Relaxed surfaces of Zr7B20Sc4Pb2 (P-6m2)

Miller indices refer to the conventional cell with roughly a = 3.2 Å, c = 43.7 Å. A slab's termination, or an adsorbate's site, needn't be the most stable one. Unless it was free, the lattice is the bulk crystal's, which may come from another functional.

A (10-13) slab (80 B, 8 Pb, 16 Sc and 28 Zr atoms), relaxed in r2SCAN with the first 77 atoms held:
132
Lattice="3.1769 0 0 1.5884 44.6202 0 0 0 29.5035" pbc="T T F"
Zr 3.177 2.462 11.676
B 1.588 27.252 11.676
B 1.588 7.837 11.754
Zr 3.177 32.653 11.759
B 1.588 38.027 11.838
B 1.588 0.554 12.25
B 3.177 14.993 12.168
Sc 3.177 5.94 12.33
B 1.588 30.754 12.335
B 1.588 11.323 12.41
Sc 3.177 36.136 12.415
B 1.588 41.522 12.495
B 3.177 27.074 12.576
B 1.588 4.048 12.908
Zr 3.177 9.423 12.986
Pb 3.177 19.25 12.969
B 1.588 34.239 12.991
B 1.588 14.832 13.071
Zr 3.177 39.613 13.069
B 3.177 0.384 13.151
Sc 1.588 25.267 13.169
B 3.177 30.583 13.236
B 1.588 7.497 13.557
Zr 3.177 12.889 13.638
Pb 3.177 22.487 13.579
B 1.588 37.688 13.64
Zr 3.177 43.094 13.725
B 3.177 3.879 13.809
Zr 1.588 28.678 13.811
B 3.177 34.069 13.892
B 1.588 10.982 14.213
Sc 3.177 16.3 14.28
B 1.588 41.182 14.298
Zr 1.588 1.953 14.38
B 3.177 26.743 14.38
B 3.177 7.328 14.458
Zr 1.588 32.144 14.463
B 3.177 37.518 14.542
B 1.588 14.485 14.872
B 3.177 0.045 14.954
Sc 1.588 5.431 15.034
B 3.177 30.245 15.039
B 3.177 10.814 15.114
Sc 1.588 35.627 15.119
B 3.177 41.013 15.199
B 1.588 26.565 15.279
B 3.177 3.539 15.611
Zr 1.588 8.914 15.69
Pb 1.588 18.741 15.673
B 3.177 33.73 15.695
B 3.177 14.323 15.775
Zr 1.588 39.104 15.773
Sc 3.177 24.758 15.872
B 1.588 30.074 15.94
B 3.177 44.496 15.855
B 3.177 6.988 16.26
Zr 1.588 12.38 16.342
Pb 1.588 21.978 16.282
B 3.177 37.179 16.344
Zr 1.588 42.585 16.428
B 1.588 3.37 16.513
Zr 3.177 28.169 16.514
B 1.588 33.56 16.596
B 3.177 10.473 16.916
Sc 1.588 15.791 16.984
B 3.177 40.673 17.002
Zr 3.177 1.444 17.083
B 1.588 26.234 17.083
B 1.588 6.819 17.162
Zr 3.177 31.635 17.167
B 1.588 37.01 17.245
B 3.177 13.976 17.576
Sc 3.177 4.922 17.738
B 1.588 29.736 17.743
B 3.177 44.156 17.657
B 1.588 10.306 17.818
Sc 3.177 35.118 17.822
B 1.588 4.958 7.89
B 3.177 4.868 8.338
Zr 1.588 2.829 8.986
B 1.588 11.873 9.131
B 3.177 11.76 9.621
B 3.177 1.122 9.653
Sc 1.588 6.479 9.688
B 1.588 15.505 9.86
B 3.177 4.532 10.199
Zr 1.588 9.855 10.325
B 3.177 15.41 10.342
B 1.588 0.847 10.406
B 3.177 7.981 10.907
Zr 1.588 13.396 10.914
Zr 1.588 43.554 11.042
B 1.588 4.358 11.088
B 3.177 38.126 11.302
B 3.177 11.458 11.502
Sc 1.588 16.899 11.674
B 3.177 41.813 11.703
B 1.588 40.527 17.909
B 3.177 26.011 17.967
Zr 3.177 8.452 18.366
B 1.588 13.806 18.448
B 1.588 33.234 18.405
Zr 3.177 38.61 18.412
B 1.588 43.871 18.447
Sc 1.588 24.192 18.626
B 3.177 29.539 18.632
Pb 3.177 18.167 18.706
Zr 3.177 11.889 18.947
B 1.588 6.501 19.034
B 1.588 36.741 19.027
Zr 3.177 42.105 19.116
Zr 1.588 27.615 19.151
Pb 3.177 21.387 19.334
B 3.177 33.077 19.297
B 3.177 6.416 19.516
Sc 3.177 15.175 19.738
B 1.588 40.181 19.741
B 3.177 25.743 19.797
Zr 1.588 31.064 19.889
B 3.177 36.578 19.887
B 3.177 29.163 20.459
Sc 1.588 34.747 20.472
B 3.177 39.875 20.489
B 1.588 25.551 20.657
Zr 1.588 38.177 21.072
B 1.588 28.881 21.219
B 3.177 32.768 21.156
Sc 3.177 23.828 21.397
Pb 1.588 17.543 21.495
B 1.588 32.698 21.618
Zr 3.177 27.204 21.824
Pb 1.588 20.964 22.159

A (10-18) slab (100 B, 10 Pb, 20 Sc and 35 Zr atoms), relaxed in r2SCAN with the first 57 atoms held:
165
Lattice="3.1769 0 0 0 49.064 0 0 0 26.9475" pbc="T T F"
B 1.588 8.188 11.597
Zr 0 10.179 11.57
B 1.588 12.203 11.56
B 1.588 0.236 11.711
Pb 1.588 20.656 11.699
Zr 0 47.292 11.729
B 1.588 37.309 11.848
B 1.588 45.3 11.755
B 1.588 33.349 11.913
Sc 0 35.331 11.882
B 1.588 25.342 11.999
Sc 0 23.441 12.071
Zr 1.588 5.793 12.447
B 0 7.778 12.418
B 0 3.784 12.465
B 0 40.898 12.624
Zr 1.588 42.893 12.599
B 0 44.888 12.574
Pb 0 16.478 12.68
B 0 32.937 12.733
B 0 28.946 12.781
Zr 1.588 30.929 12.751
Sc 0 13.281 13.127
B 1.588 11.373 13.196
Sc 0 1.391 13.316
B 1.588 3.373 13.285
B 1.588 48.477 13.35
B 1.588 40.486 13.443
B 1.588 36.486 13.488
Zr 0 38.494 13.469
B 1.588 24.527 13.642
Zr 0 26.544 13.628
B 1.588 28.533 13.6
Zr 1.588 8.944 14.029
B 0 10.969 14.019
B 0 6.954 14.056
Pb 0 19.421 14.158
B 0 44.065 14.214
Zr 1.588 46.058 14.188
B 0 48.066 14.17
Sc 1.588 34.097 14.341
B 0 36.075 14.307
B 0 32.115 14.372
Sc 1.588 22.207 14.53
B 0 24.108 14.457
B 1.588 2.55 14.924
Zr 0 4.558 14.906
B 1.588 6.544 14.877
B 1.588 43.654 15.033
Pb 1.588 15.244 15.139
B 1.588 39.664 15.083
Zr 0 41.659 15.058
B 1.588 27.712 15.24
Zr 0 29.695 15.21
B 1.588 31.703 15.192
Sc 1.588 12.046 15.586
B 0 10.139 15.655
Pb 0 19.324 7.347
Zr 1.588 8.29 7.514
B 0 10.09 7.629
B 0 6.378 7.733
Zr 1.588 45.421 7.668
Zr 1.588 33.442 7.809
B 0 47.206 7.783
Sc 0 15.514 7.919
B 0 43.489 7.854
B 0 31.525 8.013
B 0 35.197 7.952
Sc 0 3.842 8.375
B 1.588 5.897 8.375
B 1.588 13.941 8.488
Zr 0 40.967 8.542
B 1.588 43.004 8.469
B 1.588 31.046 8.63
B 1.588 2.01 8.669
Zr 0 29.024 8.707
B 1.588 39.152 8.756
Pb 0 22.115 8.902
B 1.588 27.18 8.904
Zr 1.588 11.41 8.975
B 0 13.465 9.138
Zr 1.588 48.536 9.146
B 0 1.523 9.249
B 0 9.392 9.194
Sc 1.588 36.582 9.293
B 0 38.642 9.396
B 0 46.516 9.351
B 0 34.563 9.524
Sc 1.588 24.791 9.555
B 0 26.692 9.555
Pb 1.588 17.784 9.792
B 1.588 5.01 10.012
Zr 0 7.022 10.042
B 1.588 8.999 9.976
B 1.588 42.134 10.148
B 1.588 46.115 10.134
Zr 0 44.136 10.186
B 1.588 30.18 10.305
Zr 0 32.172 10.343
B 1.588 34.157 10.3
B 0 12.608 10.728
Sc 1.588 14.561 10.732
B 0 4.603 10.829
B 0 0.62 10.881
Sc 1.588 2.631 10.924
B 0 37.713 11.012
B 0 41.714 10.956
B 0 29.766 11.116
Zr 1.588 39.728 11.07
B 0 25.773 11.181
Zr 1.588 27.792 11.231
Sc 1.588 0.149 15.709
B 0 2.163 15.751
B 0 47.245 15.804
Zr 1.588 37.268 15.872
B 0 39.263 15.928
Zr 1.588 25.308 16.03
B 0 35.286 15.958
B 0 23.31 16.112
B 0 27.3 16.087
Zr 0 7.69 16.432
B 1.588 5.715 16.496
B 1.588 9.715 16.468
Zr 0 44.824 16.59
B 1.588 46.835 16.621
Sc 0 32.869 16.737
B 1.588 42.843 16.65
B 1.588 30.89 16.794
B 1.588 34.876 16.759
Sc 0 20.901 16.939
B 1.588 22.867 16.905
Pb 1.588 18.014 16.98
B 0 5.32 17.276
B 0 1.254 17.384
B 0 42.451 17.436
Zr 1.588 3.298 17.488
B 0 30.512 17.578
B 0 38.367 17.582
Zr 1.588 40.429 17.647
B 0 26.409 17.743
Zr 1.588 28.436 17.78
Pb 0 13.877 17.933
B 1.588 0.77 17.962
B 1.588 8.798 18.111
Sc 0 10.682 18.059
B 1.588 37.858 18.208
B 1.588 45.945 18.26
Sc 0 47.999 18.257
B 1.588 25.887 18.367
B 1.588 34.003 18.429
Zr 0 36.025 18.378
B 1.588 22.045 18.513
Zr 0 24.066 18.536
B 0 8.327 18.748
B 0 4.624 18.84
B 0 45.461 18.899
Zr 1.588 6.405 18.964
B 0 33.553 18.987
B 0 41.751 18.997
B 0 29.817 19.111
Zr 1.588 43.543 19.116
B 0 21.59 19.164
Sc 1.588 31.608 19.296
Pb 0 16.955 19.651
Sc 1.588 19.986 19.737

A (10-10) slab (80 B, 8 Pb, 16 Sc and 28 Zr atoms), relaxed in r2SCAN with the first 66 atoms held:
132
Lattice="3.1769 0 0 0 43.8502 0 0 0 26.922" pbc="T T F"
B 1.588 1.772 11.168
B 1.588 5.328 11.168
B 1.588 8.838 11.168
B 1.588 12.385 11.168
B 1.588 15.955 11.168
B 1.588 27.895 11.168
B 1.588 31.465 11.168
B 1.588 35.012 11.168
B 1.588 38.523 11.168
B 1.588 42.078 11.168
Zr 0 0 12.085
Zr 0 3.541 12.085
Sc 0 7.08 12.085
Zr 0 10.624 12.085
Zr 0 14.151 12.085
Sc 0 17.622 12.085
Sc 0 26.229 12.085
Zr 0 29.7 12.085
Zr 0 33.226 12.085
Sc 0 36.77 12.085
Zr 0 40.309 12.085
B 1.588 1.772 13.002
B 1.588 5.328 13.002
B 1.588 8.837 13.002
B 1.588 12.383 13.002
B 1.588 15.947 13.002
Pb 1.588 20.278 13.002
Pb 1.588 23.572 13.002
B 1.588 27.903 13.002
B 1.588 31.467 13.002
B 1.588 35.013 13.002
B 1.588 38.522 13.002
B 1.588 42.078 13.002
B 0 1.772 13.92
B 0 5.328 13.92
B 0 8.838 13.92
B 0 12.385 13.92
B 0 15.955 13.92
B 0 27.895 13.92
B 0 31.465 13.92
B 0 35.012 13.92
B 0 38.523 13.92
B 0 42.078 13.92
Zr 1.588 0 14.837
Zr 1.588 3.541 14.837
Sc 1.588 7.08 14.837
Zr 1.588 10.624 14.837
Zr 1.588 14.151 14.837
Sc 1.588 17.622 14.837
Sc 1.588 26.229 14.837
Zr 1.588 29.7 14.837
Zr 1.588 33.226 14.837
Sc 1.588 36.77 14.837
Zr 1.588 40.309 14.837
B 0 1.772 15.754
B 0 5.328 15.754
B 0 8.837 15.754
B 0 12.383 15.754
B 0 15.947 15.754
Pb 0 20.278 15.754
Pb 0 23.572 15.754
B 0 27.903 15.754
B 0 31.467 15.754
B 0 35.013 15.754
B 0 38.522 15.754
B 0 42.078 15.754
B 1.588 1.792 7.829
B 1.588 12.334 7.848
B 1.588 31.517 7.848
B 1.588 42.058 7.829
B 1.588 5.407 7.88
B 1.588 16.044 7.897
B 1.588 27.807 7.897
B 1.588 38.443 7.88
B 0 1.788 8.35
B 0 42.062 8.35
B 0 5.416 8.373
B 0 12.314 8.351
B 0 16.039 8.385
B 0 27.811 8.385
B 0 31.536 8.351
B 0 38.434 8.373
Zr 1.588 0 9.348
Zr 1.588 3.572 9.346
Zr 1.588 14.16 9.318
Zr 1.588 29.69 9.318
Zr 1.588 40.278 9.346
Sc 1.588 7.177 9.403
Zr 1.588 10.57 9.39
Sc 1.588 17.759 9.414
Sc 1.588 26.091 9.414
Zr 1.588 33.28 9.39
Sc 1.588 36.674 9.403
Pb 0 20.359 10.023
Pb 0 23.491 10.023
B 0 1.776 10.255
B 0 5.37 10.265
B 0 8.844 10.315
B 0 12.361 10.251
B 0 15.992 10.262
B 0 27.859 10.262
B 0 31.49 10.251
B 0 35.007 10.315
B 0 38.48 10.265
B 0 42.075 10.255
B 1.588 5.276 16.635
B 1.588 12.419 16.641
B 1.588 15.95 16.644
B 1.588 27.9 16.644
B 1.588 31.431 16.641
B 1.588 38.574 16.635
B 1.588 1.76 16.657
B 1.588 8.826 16.661
B 1.588 35.024 16.661
B 1.588 42.091 16.657
Zr 0 0 17.51
Zr 0 3.531 17.492
Sc 0 7.015 17.538
Zr 0 10.659 17.548
Zr 0 14.16 17.486
Zr 0 29.69 17.486
Zr 0 33.191 17.548
Sc 0 36.835 17.538
Zr 0 40.319 17.492
Sc 0 17.579 17.601
Sc 0 26.271 17.601
B 1.588 8.836 18.545
B 1.588 35.014 18.545
Pb 1.588 20.241 18.647
Pb 1.588 23.61 18.647
B 0 8.827 19.019
B 0 35.024 19.019

A (10-10) slab (80 B, 8 Pb, 16 Sc and 28 Zr atoms), relaxed in r2SCAN with the first 45 atoms held:
132
Lattice="3.1769 0 0 0 43.8502 0 0 0 25.0879" pbc="T T F"
B 0 1.772 11.168
B 0 5.328 11.168
B 0 8.837 11.168
B 0 12.383 11.168
B 0 15.947 11.168
Pb 0 20.278 11.168
Pb 0 23.572 11.168
B 0 27.903 11.168
B 0 31.467 11.168
B 0 35.013 11.168
B 0 38.522 11.168
B 0 42.078 11.168
B 1.588 1.772 12.085
B 1.588 5.328 12.085
B 1.588 8.838 12.085
B 1.588 12.385 12.085
B 1.588 15.955 12.085
B 1.588 27.895 12.085
B 1.588 31.465 12.085
B 1.588 35.012 12.085
B 1.588 38.523 12.085
B 1.588 42.078 12.085
Zr 0 0 13.002
Zr 0 3.541 13.002
Sc 0 7.08 13.002
Zr 0 10.624 13.002
Zr 0 14.151 13.002
Sc 0 17.622 13.002
Sc 0 26.229 13.002
Zr 0 29.7 13.002
Zr 0 33.226 13.002
Sc 0 36.77 13.002
Zr 0 40.309 13.002
B 1.588 1.772 13.92
B 1.588 5.328 13.92
B 1.588 8.837 13.92
B 1.588 12.383 13.92
B 1.588 15.947 13.92
Pb 1.588 20.278 13.92
Pb 1.588 23.572 13.92
B 1.588 27.903 13.92
B 1.588 31.467 13.92
B 1.588 35.013 13.92
B 1.588 38.522 13.92
B 1.588 42.078 13.92
Sc 0 17.439 7.467
Sc 0 26.411 7.467
Zr 0 0 7.569
Zr 0 3.542 7.588
Sc 0 7.071 7.612
Zr 0 10.609 7.585
Zr 0 14.082 7.572
Zr 0 29.769 7.572
Zr 0 33.241 7.585
Sc 0 36.78 7.612
Zr 0 40.309 7.588
Pb 1.588 20.163 8.046
Pb 1.588 23.687 8.046
B 1.588 1.761 8.424
B 1.588 5.306 8.447
B 1.588 8.844 8.448
B 1.588 12.353 8.435
B 1.588 15.86 8.436
B 1.588 27.99 8.436
B 1.588 31.497 8.435
B 1.588 35.006 8.448
B 1.588 38.544 8.447
B 1.588 42.089 8.424
B 0 1.767 9.324
B 0 5.312 9.341
B 0 8.847 9.339
B 0 12.364 9.332
B 0 15.884 9.327
B 0 27.966 9.327
B 0 31.486 9.332
B 0 35.003 9.339
B 0 38.538 9.341
B 0 42.084 9.324
Sc 1.588 7.075 10.243
Sc 1.588 17.597 10.184
Sc 1.588 26.253 10.184
Sc 1.588 36.775 10.243
Zr 1.588 0 10.252
Zr 1.588 3.526 10.255
Zr 1.588 10.626 10.261
Zr 1.588 14.118 10.253
Zr 1.588 29.732 10.253
Zr 1.588 33.224 10.261
Zr 1.588 40.324 10.255
B 0 1.766 14.829
B 0 5.327 14.819
B 0 8.843 14.822
B 0 12.407 14.829
B 0 16.026 14.829
B 0 27.824 14.829
B 0 31.443 14.829
B 0 35.007 14.822
B 0 38.523 14.819
B 0 42.084 14.829
Zr 1.588 0 15.734
Zr 1.588 3.533 15.727
Sc 1.588 7.083 15.69
Zr 1.588 10.646 15.73
Zr 1.588 14.209 15.748
Sc 1.588 17.806 15.745
Sc 1.588 26.044 15.745
Zr 1.588 29.641 15.748
Zr 1.588 33.204 15.73
Sc 1.588 36.767 15.69
Zr 1.588 40.317 15.727
B 0 1.773 16.736
B 0 5.318 16.715
B 0 8.857 16.716
B 0 12.413 16.734
B 0 16.047 16.708
B 0 27.803 16.708
B 0 31.437 16.734
B 0 34.994 16.716
B 0 38.533 16.715
B 0 42.077 16.736
Pb 0 20.382 16.853
Pb 0 23.468 16.853
B 1.588 5.333 17.221
B 1.588 8.839 17.22
B 1.588 16.038 17.201
B 1.588 27.812 17.201
B 1.588 35.012 17.22
B 1.588 38.517 17.221
B 1.588 1.776 17.26
B 1.588 12.419 17.253
B 1.588 31.431 17.253
B 1.588 42.074 17.26
